Relaxed surfaces of Ti5C4N (R-3m)

Miller indices refer to the conventional cell with roughly a = 3.1 Å, c = 37.4 Å. A slab's termination, or an adsorbate's site, needn't be the most stable one. Unless it was free, the lattice is the bulk crystal's, which may come from another functional.

A (1 0 -1 10) slab (16 C, 4 N and 20 Ti atoms), relaxed in RPBE:
40
Lattice="3.0737 0 0 0 15.343 0 0 0 21.2575" pbc="T T F"
C 0 0.01 7.299
C 0 3.103 7.317
C 0 12.264 7.303
Ti 1.537 1.552 7.436
N 0 6.151 7.405
C 0 9.169 7.366
Ti 1.537 10.738 7.447
Ti 1.537 13.816 7.428
Ti 1.537 4.612 7.481
Ti 1.537 7.676 7.537
Ti 0 0.006 9.548
C 1.537 1.544 9.533
C 1.537 4.622 9.538
N 1.537 7.673 9.533
C 1.537 10.727 9.531
Ti 0 12.299 9.54
C 1.537 13.813 9.523
Ti 0 3.05 9.569
Ti 0 6.099 9.586
Ti 0 9.25 9.57
Ti 1.537 1.534 11.71
C 0 3.069 11.734
Ti 1.537 4.583 11.717
C 0 6.155 11.726
Ti 1.537 7.632 11.688
N 0 9.209 11.724
Ti 1.537 10.784 11.672
C 0 12.26 11.72
Ti 1.537 13.832 11.689
C 0 15.339 11.725
Ti 0 9.206 13.72
Ti 0 3.067 13.83
Ti 0 6.144 13.811
Ti 0 12.271 13.777
Ti 0 15.331 13.821
C 1.537 7.714 13.892
N 1.537 10.732 13.852
C 1.537 13.78 13.94
C 1.537 1.53 13.959
C 1.537 4.618 13.955

A (1 0 -1 10) slab with N added as an adsorbate (32 C, 9 N and 40 Ti atoms), relaxed in RPBE with the first 40 atoms held:
81
Lattice="6.1474 0 0 0 15.343 0 0 0 21.2575" pbc="T T F"
C 0 0.01 6.049
C 3.074 0.01 6.049
C 0 3.103 6.067
C 3.074 3.103 6.067
C 0 9.169 6.116
C 3.074 9.169 6.116
C 0 12.264 6.053
C 3.074 12.264 6.053
Ti 1.537 1.552 6.186
Ti 4.611 1.552 6.186
Ti 1.537 4.612 6.231
Ti 4.611 4.612 6.231
N 0 6.151 6.155
N 3.074 6.151 6.155
Ti 1.537 10.738 6.197
Ti 4.611 10.738 6.197
Ti 1.537 13.816 6.178
Ti 4.611 13.816 6.178
Ti 1.537 7.676 6.287
Ti 4.611 7.676 6.287
Ti 0 0.006 8.298
Ti 3.074 0.006 8.298
C 1.537 1.544 8.283
C 4.611 1.544 8.283
Ti 0 3.05 8.319
Ti 3.074 3.05 8.319
C 1.537 4.622 8.288
C 4.611 4.622 8.288
Ti 0 6.099 8.336
Ti 3.074 6.099 8.336
N 1.537 7.673 8.283
N 4.611 7.673 8.283
Ti 0 9.25 8.32
Ti 3.074 9.25 8.32
C 1.537 10.727 8.281
C 4.611 10.727 8.281
Ti 0 12.299 8.29
Ti 3.074 12.299 8.29
C 1.537 13.813 8.273
C 4.611 13.813 8.273
Ti 1.537 1.549 10.441
Ti 1.537 7.63 10.44
Ti 4.611 7.628 10.426
Ti 1.537 10.78 10.415
Ti 1.537 13.829 10.447
Ti 4.611 13.822 10.397
Ti 4.611 1.537 10.461
C 0.002 3.075 10.478
C 3.072 3.075 10.478
Ti 1.537 4.586 10.46
Ti 4.611 4.584 10.458
C 0.001 6.155 10.469
C 3.073 6.155 10.469
N 0.004 9.197 10.465
N 3.07 9.197 10.465
Ti 4.611 10.795 10.451
C 3.077 12.265 10.485
C 6.144 12.265 10.485
C 3.079 15.337 10.484
C 6.142 15.337 10.484
Ti 3.094 9.173 12.462
Ti 6.127 9.173 12.462
N 4.611 10.626 12.546
Ti 0.046 0.073 12.567
Ti 3.027 0.073 12.567
Ti 3.078 3.098 12.572
Ti 6.143 3.098 12.572
Ti 0.001 6.139 12.554
Ti 3.073 6.139 12.554
C 1.537 7.704 12.639
C 4.611 7.701 12.628
N 1.537 10.768 12.638
Ti 0.084 12.216 12.588
Ti 2.989 12.216 12.588
C 1.537 1.537 12.716
C 4.611 1.55 12.704
C 1.537 4.622 12.701
C 4.611 4.622 12.704
C 1.537 13.78 12.699
C 4.611 13.871 13.062
N 4.611 12.885 13.868

A (1 0 -1 10) slab with N added as an adsorbate (32 C, 9 N and 40 Ti atoms), relaxed in RPBE with the first 40 atoms held:
81
Lattice="6.1474 0 0 0 15.343 0 0 0 21.2575" pbc="T T F"
C 0 0.01 6.049
C 3.074 0.01 6.049
C 0 3.103 6.067
C 3.074 3.103 6.067
C 0 9.169 6.116
C 3.074 9.169 6.116
C 0 12.264 6.053
C 3.074 12.264 6.053
Ti 1.537 1.552 6.186
Ti 4.611 1.552 6.186
Ti 1.537 4.612 6.231
Ti 4.611 4.612 6.231
N 0 6.151 6.155
N 3.074 6.151 6.155
Ti 1.537 10.738 6.197
Ti 4.611 10.738 6.197
Ti 1.537 13.816 6.178
Ti 4.611 13.816 6.178
Ti 1.537 7.676 6.287
Ti 4.611 7.676 6.287
Ti 0 0.006 8.298
Ti 3.074 0.006 8.298
C 1.537 1.544 8.283
C 4.611 1.544 8.283
Ti 0 3.05 8.319
Ti 3.074 3.05 8.319
C 1.537 4.622 8.288
C 4.611 4.622 8.288
Ti 0 6.099 8.336
Ti 3.074 6.099 8.336
N 1.537 7.673 8.283
N 4.611 7.673 8.283
Ti 0 9.25 8.32
Ti 3.074 9.25 8.32
C 1.537 10.727 8.281
C 4.611 10.727 8.281
Ti 0 12.299 8.29
Ti 3.074 12.299 8.29
C 1.537 13.813 8.273
C 4.611 13.813 8.273
Ti 1.537 7.637 10.43
Ti 4.611 7.634 10.433
Ti 1.537 10.787 10.42
Ti 4.611 10.766 10.405
Ti 1.537 13.839 10.383
Ti 1.537 1.531 10.482
Ti 4.611 1.541 10.45
C 3.078 3.077 10.478
C 6.143 3.077 10.478
Ti 1.537 4.59 10.458
Ti 4.611 4.585 10.463
C 0 6.159 10.47
C 3.073 6.159 10.47
N 3.074 9.199 10.467
N 6.147 9.199 10.467
C 0.008 12.261 10.479
C 3.065 12.261 10.479
Ti 4.611 13.835 10.457
C 0.004 15.333 10.492
C 3.069 15.333 10.492
Ti 0.009 9.178 12.466
Ti 3.064 9.178 12.466
Ti 3.133 12.171 12.527
Ti 6.088 12.171 12.527
Ti 3.136 0.06 12.62
Ti 6.085 0.06 12.62
Ti 0.007 3.1 12.572
Ti 3.067 3.1 12.572
Ti 3.075 6.145 12.555
Ti 6.146 6.145 12.555
C 1.537 7.718 12.634
C 4.611 7.717 12.644
N 1.537 10.717 12.603
N 4.611 10.753 12.62
C 4.611 1.53 12.73
C 1.537 1.608 12.669
C 1.537 4.635 12.696
C 4.611 4.64 12.698
C 4.611 13.767 12.7
C 1.537 13.696 13.181
N 1.537 14.655 13.992

A (1 0 -1 10) slab with N added as an adsorbate (32 C, 9 N and 40 Ti atoms), relaxed in RPBE with the first 40 atoms held:
81
Lattice="6.1474 0 0 0 15.343 0 0 0 21.2575" pbc="T T F"
C 0 0.01 6.049
C 3.074 0.01 6.049
C 0 3.103 6.067
C 3.074 3.103 6.067
C 0 9.169 6.116
C 3.074 9.169 6.116
C 0 12.264 6.053
C 3.074 12.264 6.053
Ti 1.537 1.552 6.186
Ti 4.611 1.552 6.186
Ti 1.537 4.612 6.231
Ti 4.611 4.612 6.231
N 0 6.151 6.155
N 3.074 6.151 6.155
Ti 1.537 10.738 6.197
Ti 4.611 10.738 6.197
Ti 1.537 13.816 6.178
Ti 4.611 13.816 6.178
Ti 1.537 7.676 6.287
Ti 4.611 7.676 6.287
Ti 0 0.006 8.298
Ti 3.074 0.006 8.298
C 1.537 1.544 8.283
C 4.611 1.544 8.283
Ti 0 3.05 8.319
Ti 3.074 3.05 8.319
C 1.537 4.622 8.288
C 4.611 4.622 8.288
Ti 0 6.099 8.336
Ti 3.074 6.099 8.336
N 1.537 7.673 8.283
N 4.611 7.673 8.283
Ti 0 9.25 8.32
Ti 3.074 9.25 8.32
C 1.537 10.727 8.281
C 4.611 10.727 8.281
Ti 0 12.299 8.29
Ti 3.074 12.299 8.29
C 1.537 13.813 8.273
C 4.611 13.813 8.273
Ti 1.535 1.535 10.372
Ti 1.538 7.633 10.43
Ti 4.611 7.635 10.429
Ti 1.536 10.779 10.412
Ti 4.609 10.779 10.413
Ti 4.611 13.82 10.43
C 0.01 0.002 10.498
Ti 4.616 1.529 10.489
C 0.007 3.068 10.513
C 3.064 3.065 10.493
Ti 1.536 4.583 10.469
Ti 4.611 4.597 10.451
C 0.001 6.162 10.472
C 3.076 6.16 10.475
N 3.075 9.209 10.47
N 6.147 9.209 10.47
C 3.073 12.255 10.465
C 6.145 12.256 10.466
Ti 1.531 13.837 10.45
C 3.065 15.341 10.505
Ti 3.079 9.205 12.465
Ti 6.146 9.204 12.464
Ti 0.008 12.223 12.515
Ti 3.057 12.232 12.515
Ti 3.126 3.151 12.579
Ti 6.087 3.166 12.606
Ti 0.008 6.178 12.552
Ti 3.073 6.176 12.554
C 1.541 7.718 12.64
C 4.613 7.72 12.641
N 1.534 10.736 12.598
N 4.61 10.726 12.609
Ti 3.127 15.248 12.597
Ti 6.072 15.231 12.628
C 4.587 1.53 12.703
C 1.539 4.643 12.706
C 4.634 4.625 12.707
C 1.537 13.738 12.677
C 4.598 13.782 12.698
C 1.736 1.723 13.422
N 1.053 0.978 14.111

A (1 0 -1 10) slab (32 C, 8 N and 40 Ti atoms), relaxed in RPBE with the first 40 atoms held:
80
Lattice="6.1474 0 0 0 15.343 0 0 0 21.2575" pbc="T T F"
C 0 0.01 6.049
C 3.074 0.01 6.049
C 0 3.103 6.067
C 3.074 3.103 6.067
C 0 9.169 6.116
C 3.074 9.169 6.116
C 0 12.264 6.053
C 3.074 12.264 6.053
Ti 1.537 1.552 6.186
Ti 4.611 1.552 6.186
Ti 1.537 4.612 6.231
Ti 4.611 4.612 6.231
N 0 6.151 6.155
N 3.074 6.151 6.155
Ti 1.537 10.738 6.197
Ti 4.611 10.738 6.197
Ti 1.537 13.816 6.178
Ti 4.611 13.816 6.178
Ti 1.537 7.676 6.287
Ti 4.611 7.676 6.287
Ti 0 0.006 8.298
Ti 3.074 0.006 8.298
C 1.537 1.544 8.283
C 4.611 1.544 8.283
Ti 0 3.05 8.319
Ti 3.074 3.05 8.319
C 1.537 4.622 8.288
C 4.611 4.622 8.288
Ti 0 6.099 8.336
Ti 3.074 6.099 8.336
N 1.537 7.673 8.283
N 4.611 7.673 8.283
Ti 0 9.25 8.32
Ti 3.074 9.25 8.32
C 1.537 10.727 8.281
C 4.611 10.727 8.281
Ti 0 12.299 8.29
Ti 3.074 12.299 8.29
C 1.537 13.813 8.273
C 4.611 13.813 8.273
Ti 1.537 7.636 10.438
Ti 4.611 7.636 10.438
Ti 1.537 10.784 10.423
Ti 4.611 10.785 10.422
Ti 1.537 13.833 10.439
Ti 4.611 13.832 10.441
Ti 1.537 1.536 10.462
Ti 4.611 1.536 10.462
C 0 3.071 10.484
C 3.074 3.071 10.484
Ti 1.537 4.587 10.469
Ti 4.611 4.587 10.469
C 0 6.157 10.475
C 3.074 6.157 10.475
N 0.001 9.213 10.474
N 3.073 9.213 10.474
C 0 12.263 10.468
C 3.074 12.263 10.468
C 0 15.34 10.475
C 3.073 15.34 10.475
Ti 0.001 9.209 12.469
Ti 3.073 9.209 12.469
Ti 3.075 12.274 12.527
Ti 6.147 12.274 12.527
Ti 0 3.07 12.581
Ti 3.074 3.07 12.581
Ti 0 6.148 12.56
Ti 3.074 6.148 12.56
C 1.537 7.716 12.642
C 4.611 7.717 12.641
N 1.537 10.734 12.602
N 4.611 10.735 12.602
Ti 0 15.333 12.572
Ti 3.074 15.333 12.572
C 1.537 1.532 12.709
C 4.611 1.532 12.709
C 1.537 4.621 12.704
C 4.611 4.621 12.705
C 1.537 13.782 12.692
C 4.611 13.783 12.689
